Relaxed structures: amorphous SiO2/HfO2 with an oxide layer of 50% Ti and 50% W

Each slab has the added oxide between SiO2 below and HfO2 above. Learned potentials melted, quenched and relaxed it. DFT then relaxed only its middle, for up to 12 steps.

A slab (Hf24O116Si24Ti4W4), relaxed in r2SCAN:
172
Lattice="10.5 0 0 0 10.5 0 0 0 30" pbc="T T F"
O 4.976 3.59 5.376
O 7.311 4.863 5.428
O 5.118 6.359 5.436
O 6.064 8.851 5.488
O 5.819 0.955 5.577
O 8.28 0.032 5.709
O 8.697 2.614 5.682
O 0.345 1.408 5.755
O 3.318 1.573 5.854
Si 5.746 4.946 5.892
Si 4.845 2.131 6.128
O 3.46 8.271 6.091
Si 6.719 10.214 6.113
Si 8.514 4.124 6.24
O 9.864 5.05 6.185
Si 5.002 7.804 6.166
Si 9.296 1.217 6.258
Si 1.825 1.175 6.432
O 1.703 10.051 6.438
O 1.164 7.209 6.643
Si 2.095 8.552 6.918
Si 0.31 5.913 7.217
O 5.679 4.941 7.525
O 5.481 2.404 7.638
O 1.847 2.175 7.72
O 7.958 3.794 7.736
O 5.318 7.782 7.766
O 6.62 9.999 7.75
O 9.252 0.925 7.888
O 1.253 4.799 7.95
Si 6.4 3.652 8.209
O 9.771 6.56 8.243
O 2.117 8.838 8.517
Si 1.799 3.466 8.699
Si 5.643 9.071 8.699
O 8.858 8.914 8.917
O 4.357 10.012 9.017
Si 8.99 0.041 9.207
Si 9.521 7.522 9.488
O 3.124 3.859 9.569
Si 2.887 9.734 9.628
O 6.52 3.729 9.769
O 0.822 2.814 9.912
O 10.35 0.242 10.049
O 2.367 0.7 10.034
O 7.809 0.712 10.114
O 0.445 7.602 10.243
O 6.107 8.57 10.165
O 8.465 6.782 10.441
Si 0.957 1.314 10.544
O 2.769 6.17 10.664
O 2.71 8.777 10.908
Si 3.306 4.654 11.003
Si 1.831 7.428 11.052
Si 6.348 3.929 11.342
O 4.863 4.563 11.486
Si 7.405 1.025 11.678
Si 6.079 8.763 11.786
O 6.623 2.427 11.903
O 7.402 4.979 12.002
Si 8.049 6.466 11.967
O 6.524 10.261 12.137
O 0.811 1.145 12.173
O 2.508 4.135 12.308
O 6.988 7.598 12.421
O 4.647 8.578 12.539
O 8.74 1.051 12.593
O 1.375 7.319 12.604
O 9.996 9.207 12.581
Si 10.12 0.299 12.919
O 9.337 6.643 12.936
Si 10.455 7.779 13.269
O 3.653 6.476 13.831
Ti 2.675 4.915 14.017
O 2.552 9.641 14.028
W 3.798 8.28 14.167
O 10.468 0.331 14.529
O 5.363 1.19 14.455
O 1.115 5.474 14.707
O 2.688 2.084 14.762
O 0.216 8.027 14.837
Ti 1.908 0.605 15.086
O 5.079 8.625 15.218
O 3.481 4.451 15.509
Ti 4.494 1.721 15.696
O 7.603 5.018 15.933
O 8.4 8.173 15.903
O 2.692 7.736 16.048
Hf 9.836 9.498 16.11
Ti 1.097 6.425 16.249
O 3.316 0.149 16.256
O 5.458 3.362 16.299
O 8.231 0.128 16.546
O 0.958 0.194 16.911
O 10.045 5.782 17.041
Hf 8.107 6.667 16.975
O 7.85 2.401 17.169
W 6.97 3.913 17.224
O 5.553 0.976 17.284
O 0.525 8.151 17.355
Hf 2.439 9.233 17.372
Hf 3.924 4.606 17.469
O 1.853 5.202 17.47
O 6.232 6.879 17.512
W 7.11 0.503 17.916
O 3.454 2.96 18.363
O 5.751 4.41 18.489
O 8.287 4.665 18.63
O 6.704 9.407 18.596
O 3.961 9.406 18.663
O 9.567 9.831 18.655
O 10.229 2.801 18.776
Hf 0.213 4.772 18.815
O 3.863 6.348 18.75
O 8.869 7.157 18.903
Hf 5.361 7.825 18.973
Hf 0.276 0.948 19.239
W 10.323 8.217 19.31
O 1.459 9.432 19.416
O 7.439 1.471 19.453
O 1.024 6.753 19.611
O 1.829 4.346 20.084
O 1.986 1.248 20.173
Hf 3.313 2.853 20.343
Hf 8.492 2.908 20.418
O 6.494 7.248 20.409
Hf 7.846 5.877 20.532
Hf 2.91 6.093 20.492
Hf 3.213 10.01 20.485
O 9.69 4.666 20.772
O 3.914 8.045 20.848
O 4.396 1.081 20.872
O 9.759 1.26 20.879
O 7.053 4.203 20.922
O 4.209 4.595 20.946
O 9.86 8.277 20.988
O 3.179 2.814 22.577
O 8.43 2.81 22.576
O 3.181 6.307 22.572
O 8.428 6.312 22.572
O 3.179 9.823 22.569
O 8.427 9.822 22.568
O 0.454 2.812 22.775
O 5.704 2.809 22.766
O 0.451 6.309 22.769
O 5.703 6.305 22.772
O 0.452 9.813 22.765
O 5.701 9.808 22.769
Hf 4.585 1.059 23.058
Hf 9.836 1.062 23.06
Hf 4.586 4.556 23.063
Hf 9.838 4.559 23.063
Hf 4.591 8.057 23.059
Hf 9.839 8.062 23.056
Hf 1.922 2.81 24.163
Hf 7.169 2.806 24.158
Hf 1.924 6.309 24.154
Hf 7.174 6.306 24.157
Hf 1.923 9.814 24.153
Hf 7.174 9.811 24.154
O 3.212 1.062 24.531
O 8.461 1.058 24.533
O 3.214 4.561 24.535
O 8.461 4.561 24.532
O 3.215 8.063 24.524
O 8.466 8.063 24.525
O 0.77 1.059 24.587
O 6.019 1.059 24.583
O 0.773 4.563 24.589
O 6.022 4.554 24.588
O 0.777 8.062 24.577
O 6.027 8.057 24.584

A slab (Hf24O116Si24Ti4W4), relaxed in r2SCAN:
172
Lattice="10.5 0 0 0 10.5 0 0 0 31" pbc="T T F"
O 4.485 0.013 5.345
O 4.401 7.62 5.407
O 4.502 2.638 5.891
Si 3.951 9.093 5.944
O 2.312 8.982 5.985
O 3.802 5.15 6.087
Si 5.057 1.201 6.342
O 6.688 1.162 6.507
O 2.048 3.235 6.719
Si 3.596 3.694 6.735
Si 4.222 6.594 6.688
O 0.42 6.954 7.122
Si 1.615 8.083 7.194
O 10.227 4.294 7.344
O 8.996 0.065 7.394
O 5.656 6.439 7.431
O 4.698 9.013 7.407
O 8.428 6.353 7.62
O 2.917 7.122 7.603
Si 7.608 0.792 7.823
Si 0.862 3.185 7.819
O 4.47 0.941 7.859
Si 9.959 5.845 7.861
O 0.477 1.61 8.002
O 0.916 9.347 7.995
Si 10.395 0.1 8.256
O 4.059 3.789 8.283
Si 6.963 6.134 8.323
O 6.933 4.547 8.613
Si 5.059 10.08 8.555
O 8.03 2.126 8.694
O 6.671 10.283 8.722
O 1.39 3.783 9.246
Si 7.207 3.244 9.527
O 10.24 5.847 9.451
O 10.019 0.31 9.799
Si 4.413 3.485 9.84
O 7.077 6.9 9.754
O 5.763 2.59 9.876
O 4.376 9.523 9.88
Si 0.713 4.843 10.272
O 9.071 8.59 10.475
O 4.767 4.876 10.632
O 3.368 2.752 10.826
O 1.994 5.66 10.786
O 7.933 3.651 10.902
Si 7.801 7.692 10.965
Si 9.382 10.071 11.048
O 2.242 8.273 11.085
Si 3.382 9.435 11.141
O 2.61 0.328 11.165
O 10.368 4.279 11.504
O 6.646 8.634 11.581
O 7.978 0.173 11.65
Si 2.204 6.842 11.834
Si 2.768 1.734 11.918
Si 9.002 3.671 12.117
Si 4.776 5.37 12.156
O 10.444 10.325 12.249
O 3.768 6.647 12.333
O 8.476 6.961 12.26
O 1.296 2.163 12.375
O 4.256 9.225 12.477
O 9.276 2.181 12.645
O 6.174 5.758 12.778
Si 0.074 1.289 12.965
O 1.02 6.629 12.951
W 7.026 9.829 13.073
O 3.567 1.557 13.325
O 4.142 4.321 13.255
O 8.483 4.475 13.414
O 5.967 0.605 13.71
Hf 7.74 6.19 13.873
Ti 4.324 8.244 14.014
O 6.38 8.293 14.042
O 8.43 9.926 14.141
O 2.634 7.748 14.332
O 0.212 1.053 14.546
O 0.142 8.724 14.685
W 0.874 7.16 14.787
Ti 4.314 0.959 14.855
O 4.66 6.342 15.022
O 3.992 9.742 14.999
W 3.889 4.593 15.084
O 2.182 4.753 15.114
O 9.722 6.315 15.275
O 4.74 2.965 15.498
Hf 9.841 10.371 15.806
O 7.128 6.03 16.117
O 3.019 1.444 16.41
O 5.634 0.561 16.492
O 8.127 0.61 16.511
O 1.566 7.215 16.487
O 8.423 8.608 16.533
O 5.693 8.374 16.634
O 1.388 9.86 16.654
Ti 5.521 6.577 16.817
O 4.322 4.985 16.953
W 6.975 9.75 16.96
Si 1.715 0.916 17.175
O 0.131 1.376 17.235
Hf 8.805 6.391 17.289
Hf 5.125 2.3 17.552
Ti 1.239 8.457 17.915
O 6.641 3.357 17.952
O 1.772 4.662 18.083
O 9.158 4.686 18.246
O 10.419 7.098 18.352
O 10.279 9.524 18.645
O 5.102 6.583 18.653
O 7.05 9.68 18.701
O 1.942 0.97 18.788
O 3.855 3.122 18.866
Hf 3.515 5.124 18.902
O 7.836 7.128 18.913
O 2.622 8.707 19.069
O 5.207 0.934 19.218
O 8.295 1.38 19.183
Hf 0.412 4.899 19.431
Hf 10.282 0.968 19.48
Hf 7.88 3.429 19.495
O 2.119 6.415 19.9
Hf 9.307 8.111 19.956
Hf 3.483 1.405 20.081
O 9.898 3.07 20.225
Hf 7.048 0.335 20.504
O 7.195 5.013 20.497
Hf 6.136 6.601 20.541
Si 2.299 7.928 20.515
O 9.952 6.162 20.677
O 4.367 5.392 20.796
O 9.132 10.259 20.828
O 6.761 2.346 20.908
O 1.585 4.027 20.929
O 0.847 8.528 20.945
O 6.944 8.63 21.135
O 1.051 1.123 21.178
O 3.974 2.75 21.517
O 3.723 0.185 21.574
O 3.301 8.039 21.775
O 9.249 7.995 21.969
Hf 0.376 2.812 22.217
Hf 3.099 4.582 22.23
Hf 10.43 6.338 22.646
O 6.231 6.601 22.614
Hf 10.323 9.742 22.603
Hf 5.68 2.729 22.654
O 6.493 0.698 22.757
O 1.948 6.068 22.901
Hf 2.852 0.977 23.136
O 10.041 4.402 23.183
Hf 7.714 8.02 23.218
O 10 1.234 23.279
O 2.099 2.905 23.309
O 4.733 4.529 23.411
O 1.566 10.032 23.44
O 7.521 3.109 23.474
O 0.48 7.943 23.688
Hf 2.571 8.101 23.692
O 8.656 9.7 23.835
O 8.777 6.442 23.924
O 4.568 1.72 23.96
Hf 8.29 1.358 24.395
Hf 5.375 6.242 24.434
O 3.688 9.834 24.392
Hf 5.607 10.285 24.374
O 6.173 8.313 24.544
Hf 8.414 4.485 24.609
O 3.621 6.974 24.936
O 6.76 5.244 25.408
O 9.012 2.829 25.513
O 6.848 0.666 25.564

A slab (Hf24O116Si24Ti4W4), relaxed in r2SCAN:
172
Lattice="10.5 0 0 0 10.5 0 0 0 30" pbc="T T F"
O 0.985 2.749 5.297
O 1.237 5.369 5.424
O 4.037 5.784 5.495
O 2.299 7.861 5.649
O 2.121 0.061 5.671
O 10.129 0.573 5.672
O 9.185 4.072 5.88
Si 1.067 1.28 6.006
Si 0.334 4.105 5.994
O 6.572 4.59 5.983
Si 2.515 6.272 5.972
O 6.233 7.219 6.043
O 8.583 8.67 5.976
O 7.373 2.01 6.059
Si 5.492 5.781 6.309
Si 7.741 3.559 6.511
Si 1.964 9.177 6.546
O 6.373 9.893 6.516
Si 9.562 9.841 6.584
Si 7.108 8.425 6.675
Si 7.122 0.737 7.074
O 0.416 9.106 7.096
O 8.574 0.166 7.601
O 1.441 1.63 7.575
O 0.587 4.054 7.595
O 2.531 6.176 7.589
O 5.068 5.57 7.869
O 2.905 9.26 7.872
O 3.155 3.699 8.14
O 7.752 3.458 8.166
O 7.347 8.009 8.235
O 6.284 1.317 8.331
Si 1.657 3.068 8.311
Si 3.575 5.255 8.424
Si 6.776 2.627 9.168
Si 2.618 8.974 9.432
O 1.276 8.073 9.644
O 5.334 3.189 9.671
O 1.193 3.08 9.846
Si 7.815 7.855 9.764
O 9.231 8.649 9.843
O 3.647 5.593 10.013
O 3.806 8.146 10.118
O 2.442 10.342 10.299
O 8.091 6.387 10.42
O 7.647 2.489 10.526
Si 0.042 8.252 10.661
O 6.748 8.584 10.737
Si 3.757 6.835 11.077
Si 4.853 2.861 11.188
Si 1.712 2.909 11.343
O 3.299 3.134 11.359
O 5.126 1.3 11.649
O 10.259 6.885 11.555
O 0.404 9.445 11.701
Si 1.669 10.464 11.728
O 1.194 1.485 11.879
Si 7.43 3.21 11.986
Si 8.689 6.125 12.013
O 5.056 7.043 12.039
O 5.865 3.741 12.113
O 8.39 4.489 12.101
O 2.473 6.654 12.054
Si 6.343 8.045 12.222
O 1.086 3.95 12.433
O 7.582 7.116 12.809
O 7.485 1.923 13.02
O 2.55 10.091 13.033
Ti 6.022 0.785 13.12
O 6.128 9.417 13.099
Ti 1.056 6.406 13.204
O 9.636 5.98 13.554
Si 1.36 3.597 14.032
O 2.75 2.72 14.115
O 1.318 7.83 14.217
O 5.075 1.532 14.509
O 1.535 5.137 14.561
Ti 1.973 9.482 14.648
O 0.095 2.892 14.736
O 5.767 7.109 15.063
O 8.942 8.45 15.081
O 0.514 10.218 15.208
Hf 8.773 6.369 15.335
O 8.252 4.292 15.49
W 3.972 2.627 15.63
O 3.618 9.021 15.612
O 5.447 3.942 15.746
O 8.86 1.031 15.979
Ti 9.343 2.898 16.087
W 4.508 7.556 16.151
O 2.802 3.797 16.302
O 10.341 6.23 16.34
O 3.281 6.301 16.277
W 9.276 9.752 16.286
O 3.095 1.054 16.353
Hf 1.534 5.323 16.998
W 6.686 4.355 17.08
O 7.375 6.075 17.052
O 0.066 3.658 17.279
O 7.844 9.241 17.291
O 4.713 2.373 17.473
O 10.476 9.184 17.49
O 7.756 3.05 17.572
O 5.197 7.724 17.839
Si 3.692 1.189 17.896
O 4.604 0.066 18.586
O 5.759 4.587 18.601
O 1.666 6.705 18.56
O 9.816 1.469 18.744
O 2.169 4.288 18.688
O 2.403 1.505 18.882
O 9.275 6.747 18.903
Hf 7.556 7.917 18.982
Hf 0.743 2.864 19.093
O 2.279 9.179 19.096
Hf 0.346 8.179 19.286
Hf 4.117 8.491 19.506
O 8.865 9.22 19.644
O 6.123 9 19.917
Hf 2.142 5.596 20.328
Hf 9.355 0.512 20.375
O 0.27 4.368 20.359
Hf 2.14 0.186 20.502
Hf 5.709 0.402 20.459
Hf 9.054 5.526 20.544
Hf 5.56 3.956 20.639
O 7.586 4.246 20.608
O 4.649 2.108 20.71
O 0.47 9.682 20.724
O 7.493 1.298 20.81
O 3.805 4.613 20.807
O 3.643 7.122 20.766
O 0.651 1.721 20.909
O 0.522 6.936 20.938
O 7.617 7.007 20.854
O 3.952 9.906 20.997
O 2.262 0.533 22.558
O 5.771 0.536 22.555
O 9.272 0.536 22.551
O 2.26 5.785 22.559
O 5.769 5.79 22.555
O 9.266 5.789 22.562
O 5.767 3.061 22.747
O 9.265 3.063 22.749
O 5.774 8.313 22.746
O 2.264 3.057 22.757
O 2.275 8.31 22.754
O 9.277 8.311 22.754
Hf 0.513 1.943 23.04
Hf 4.017 1.946 23.043
Hf 7.519 1.945 23.036
Hf 0.523 7.194 23.048
Hf 4.023 7.196 23.041
Hf 7.523 7.196 23.042
Hf 2.265 4.528 24.143
Hf 5.768 4.53 24.137
Hf 9.266 4.529 24.142
Hf 2.275 9.779 24.143
Hf 5.776 9.778 24.138
Hf 9.276 9.781 24.138
O 0.518 0.568 24.512
O 4.02 0.57 24.511
O 7.528 0.57 24.506
O 0.517 5.818 24.519
O 4.016 5.82 24.509
O 7.514 5.822 24.515
O 0.511 3.377 24.569
O 4.019 3.381 24.568
O 7.515 3.379 24.565
O 0.528 8.626 24.575
O 4.03 8.629 24.569
O 7.523 8.629 24.567

A slab (Hf24O116Si24Ti4W4), relaxed in r2SCAN:
172
Lattice="10.5 0 0 0 10.5 0 0 0 30" pbc="T T F"
O 5.09 1.649 5.335
O 3.092 10.142 5.317
O 2.459 2.173 5.35
O 7.808 2.2 5.6
O 2.63 7.328 5.624
Si 3.602 1.123 5.82
O 10.441 2.784 5.915
O 6.095 4.151 5.861
O 2.141 4.635 6.008
O 9.418 0.23 6.078
Si 6.279 2.517 6.051
O 0.182 6.115 6.07
Si 1.507 3.139 6.247
Si 3.26 8.761 6.168
Si 9.194 1.832 6.376
Si 1.749 6.162 6.4
O 4.846 8.746 6.391
O 8.343 5.433 6.507
O 9.32 8.074 6.634
O 6.265 6.781 6.807
Si 6.777 5.261 6.852
O 7.219 9.412 6.93
Si 9.443 6.507 7.006
Si 8.832 9.543 7.031
Si 6.088 8.315 7.297
O 3.617 1.126 7.451
O 2.619 8.9 7.645
O 6.202 2.205 7.65
O 1.699 2.822 7.842
O 8.988 1.961 8.001
O 1.749 6.509 8.008
O 6.53 4.688 8.351
Si 3.077 2.262 8.478
O 9.324 9.931 8.529
O 4.138 3.494 8.578
O 9.465 6.393 8.638
Si 5.746 3.326 8.729
Si 2.61 7.685 8.72
O 5.972 8.357 8.93
O 3.969 6.852 9.034
Si 9.363 0.891 9.184
O 0.294 0.973 9.956
O 2.905 1.836 10.024
Si 5.041 7.576 9.993
O 1.809 8.186 9.993
O 8.117 0.933 10.168
O 6.208 2.832 10.187
Si 9.486 6.608 10.303
O 5.69 6.348 10.764
O 0.28 5.829 10.904
Si 7.079 1.76 11.038
O 9.506 8.113 11.043
O 4.225 8.598 10.979
O 8.19 5.959 11.055
Si 0.857 0.582 11.448
O 2.531 4.224 11.393
Si 2.629 8.495 11.356
Si 2.778 2.614 11.472
O 2.041 9.956 11.732
O 6.129 0.715 11.794
Si 6.799 6.076 11.882
O 1.436 1.935 12.111
O 8.003 2.592 12.11
Ti 1.541 5.521 12.146
O 10.043 10.492 12.179
O 4.093 2.349 12.334
O 2.427 7.16 12.27
Si 9.636 8.961 12.432
O 6.529 4.771 12.773
O 6.571 7.282 12.944
Ti 5.106 1.144 13.269
O 0.26 8.318 13.422
O 8.314 9.073 13.383
Ti 7.387 3.413 13.553
O 0.696 4.772 13.622
O 5.746 9.738 13.909
O 6.183 2.259 14.201
O 3.619 0.759 14.326
W 6.885 8.47 14.371
O 3.601 5.397 14.499
O 8.82 3.898 14.676
Si 0.899 8.822 14.841
O 1.464 10.314 14.92
Si 10.36 4.447 14.959
O 2.196 7.8 15.028
O 8.867 0.983 15.195
O 7.883 6.915 15.236
O 5.16 7.595 15.472
W 3.577 6.737 15.553
O 0.217 3.142 15.916
O 10.384 5.75 15.902
W 3.012 0.393 16.005
O 10.296 8.593 15.985
O 7.315 9.22 16.047
W 9.081 2.226 16.328
Ti 9.275 7.14 16.339
O 4.744 0.023 16.509
O 2.578 1.914 16.848
O 7.438 2.848 16.776
O 3.199 6.127 17.207
O 2.435 9.592 17.152
Hf 6.087 9.493 17.61
O 9.23 1.49 17.98
O 9.067 7.07 18.153
O 6.408 7.609 18.622
O 6.471 0.651 18.705
O 0.899 4.181 18.659
O 4.433 9.086 18.681
Hf 2.005 2.384 18.823
O 8.705 4.239 18.776
O 6.233 4.344 18.792
O 0.971 0.588 18.853
Hf 7.421 2.576 18.888
Hf 2.209 5.748 19.025
O 1.409 7.675 18.983
Hf 7.607 5.974 19.121
Hf 2.395 9.581 19.225
O 3.337 3.852 19.325
O 3.411 1.06 19.441
O 9.097 9.377 19.944
O 3.838 6.195 20.102
Hf 10.214 7.761 20.211
Hf 5.079 0.46 20.33
Hf 10.031 0.587 20.251
Hf 10.09 4.158 20.267
Hf 4.966 4.381 20.304
Hf 5.069 7.854 20.279
O 8.824 2.297 20.398
O 5.952 2.45 20.605
O 9.003 6.058 20.572
O 0.959 2.483 20.675
O 1.028 5.784 20.721
O 6.285 6.005 20.774
O 6.311 9.406 20.822
O 0.965 9.452 20.803
O 3.677 9.349 20.85
O 5.09 0.684 22.41
O 10.341 0.689 22.398
O 5.086 4.178 22.412
O 10.336 4.184 22.398
O 5.087 7.675 22.411
O 10.338 7.686 22.4
O 2.37 0.683 22.593
O 7.619 0.681 22.603
O 2.366 4.188 22.596
O 7.613 4.179 22.611
O 2.368 7.686 22.596
O 7.616 7.681 22.606
Hf 1.252 2.435 22.877
Hf 6.502 2.429 22.898
Hf 1.252 5.936 22.879
Hf 6.502 5.93 22.898
Hf 1.253 9.436 22.88
Hf 6.505 9.431 22.893
Hf 3.836 0.682 23.99
Hf 9.094 0.682 23.988
Hf 3.835 4.183 23.992
Hf 9.093 4.18 23.99
Hf 3.835 7.682 23.992
Hf 9.092 7.682 23.989
O 2.689 2.434 24.406
O 5.132 2.429 24.37
O 7.946 2.429 24.423
O 10.389 2.435 24.355
O 2.689 5.936 24.411
O 5.132 5.927 24.37
O 7.947 5.933 24.42
O 10.388 5.933 24.356
O 2.688 9.434 24.414
O 5.131 9.431 24.361
O 7.945 9.433 24.42
O 10.387 9.437 24.354

A slab (Hf24O116Si24Ti4W4), relaxed in r2SCAN:
172
Lattice="10.5 0 0 0 10.5 0 0 0 30" pbc="T T F"
O 4.387 8.602 5.269
O 2.157 7.042 5.409
O 7.006 9.18 5.434
O 1.742 9.541 5.487
O 4.971 0.527 5.679
O 9.665 8.575 5.697
Si 2.89 8.423 5.845
Si 5.517 9.542 5.986
O 5.868 2.868 6.124
O 2.182 4.626 6.149
O 10.315 5.756 6.089
O 10.125 0.453 6.217
O 7.888 6.806 6.193
O 8.047 4.34 6.293
Si 8.16 8.385 6.268
Si 0.329 9.527 6.307
O 3.144 2.26 6.432
Si 1.388 6 6.386
Si 4.702 1.822 6.59
O 0.4 2.81 6.607
Si 8.85 5.644 6.757
Si 1.938 3.24 6.912
Si 7.188 3.207 7.015
Si 9.874 1.693 7.188
O 8.286 2.009 7.171
O 3.113 8.473 7.461
O 5.635 9.435 7.599
O 0.643 9.047 7.844
O 1.496 6.551 7.918
O 8.072 8.752 7.862
O 4.987 1.571 8.183
O 8.966 5.626 8.381
Si 1.843 8.073 8.386
O 1.97 3.516 8.496
O 6.578 3.609 8.485
O 10.328 1.296 8.673
Si 6.776 9.222 8.726
O 7.008 0.393 9.181
Si 6.234 1.864 9.164
O 2.067 1.078 9.829
Si 2.248 2.739 9.894
O 2.076 8.446 9.909
Si 8.855 5.557 9.963
Si 0.441 1.353 10.134
O 6.437 8.427 10.065
O 7.306 5.801 10.385
O 9.884 6.647 10.625
O 5.868 2.14 10.716
O 0.832 2.865 10.7
O 3.516 3.234 10.703
O 9.182 4.134 10.694
O 9.909 0.659 11.137
O 4.217 8.076 11.346
Si 2.634 8.143 11.391
Si 4.779 2.892 11.636
Si 5.784 8.37 11.569
O 1.905 6.742 11.759
Ti 6.716 5.454 12.04
Si 0.298 6.659 11.98
O 5.332 4.285 12.174
Si 9.453 4.122 12.315
O 6.093 9.69 12.42
O 6.359 7.154 12.478
O 2.162 9.264 12.482
Si 9.562 1.091 12.686
O 0.071 5.233 12.71
O 10.4 8.043 12.77
O 9.788 2.678 12.918
O 4.341 1.963 12.953
O 8.07 4.713 12.969
O 8.088 0.725 13.146
Si 0.809 9.254 13.387
O 0.198 0.248 13.477
Ti 6.98 9.985 14.005
O 3.938 5.702 14.203
W 4.393 1.737 14.799
O 8.499 9.213 14.771
O 5.907 0.803 14.943
O 5.648 3.346 14.971
O 5.932 8.689 14.989
O 1.019 8.963 14.985
O 9.83 6.641 15.117
O 3.125 0.476 15.166
O 3.243 3.254 15.17
W 4.818 4.91 15.421
O 0.826 4.201 15.544
O 6.223 6.079 15.71
Hf 9.612 8.446 16.116
Si 6.148 7.687 16.181
W 10.112 5.316 16.316
O 8.739 4.315 16.537
Hf 1.755 10.136 16.564
O 10.221 10.422 16.823
Hf 2.275 3.673 16.875
O 4.329 1.834 16.998
O 3.88 4.959 17.004
O 7.569 7.962 16.991
O 1.296 1.833 17.064
O 4.905 7.609 17.232
O 1.194 8.38 17.374
O 9.612 6.782 17.589
O 8.234 1.474 17.694
O 1.02 5.25 17.771
Ti 10.222 1.431 17.897
O 2.868 10.465 18.407
Ti 4.017 1.505 18.674
O 6.56 3.677 18.787
O 2.88 3.038 18.887
Hf 0.704 7.155 18.929
O 9.474 3.061 19.039
Hf 7.991 7.564 19.009
O 9.622 8.767 18.975
O 6.234 8.877 19.088
O 5.983 1.283 19.153
W 7.645 2.267 19.177
Hf 4.708 7.368 19.155
O 2.732 7.824 19.318
O 0.223 0.711 19.462
O 6.506 6.341 19.667
O 4.182 5.581 20.029
O 9.28 6.24 19.964
O 1.21 5.637 20.32
Hf 2.751 9.559 20.343
O 4.173 0.507 20.496
O 7.993 0.83 20.465
Hf 2.688 4.258 20.5
Hf 9.919 4.457 20.509
Hf 5.977 4.605 20.511
Hf 6.091 10.164 20.529
Hf 9.632 9.927 20.558
O 7.875 3.515 20.932
O 0.886 8.798 20.933
O 4.509 3.302 21.044
O 4.514 8.569 20.962
O 7.946 8.707 20.968
O 0.967 3.223 21.057
O 2.7 4.528 22.636
O 6.202 4.524 22.635
O 9.699 4.527 22.634
O 2.707 9.773 22.631
O 6.201 9.776 22.633
O 9.708 9.778 22.63
O 2.703 1.999 22.821
O 6.198 1.999 22.826
O 9.7 2.002 22.828
O 2.701 7.248 22.831
O 6.205 7.246 22.823
O 9.697 7.25 22.829
Hf 0.951 3.117 23.114
Hf 4.45 3.119 23.116
Hf 7.949 3.117 23.116
Hf 0.95 8.364 23.114
Hf 4.453 8.365 23.115
Hf 7.95 8.366 23.114
Hf 2.703 0.529 24.212
Hf 6.199 0.531 24.217
Hf 9.702 0.529 24.214
Hf 2.698 5.778 24.221
Hf 6.201 5.78 24.218
Hf 9.696 5.779 24.22
O 0.955 1.675 24.638
O 4.448 1.68 24.644
O 7.949 1.679 24.643
O 0.948 4.483 24.59
O 4.447 4.487 24.591
O 7.948 4.487 24.59
O 0.944 6.925 24.644
O 4.453 6.928 24.642
O 7.947 6.931 24.649
O 0.955 9.733 24.585
O 4.454 9.736 24.587
O 7.954 9.739 24.582
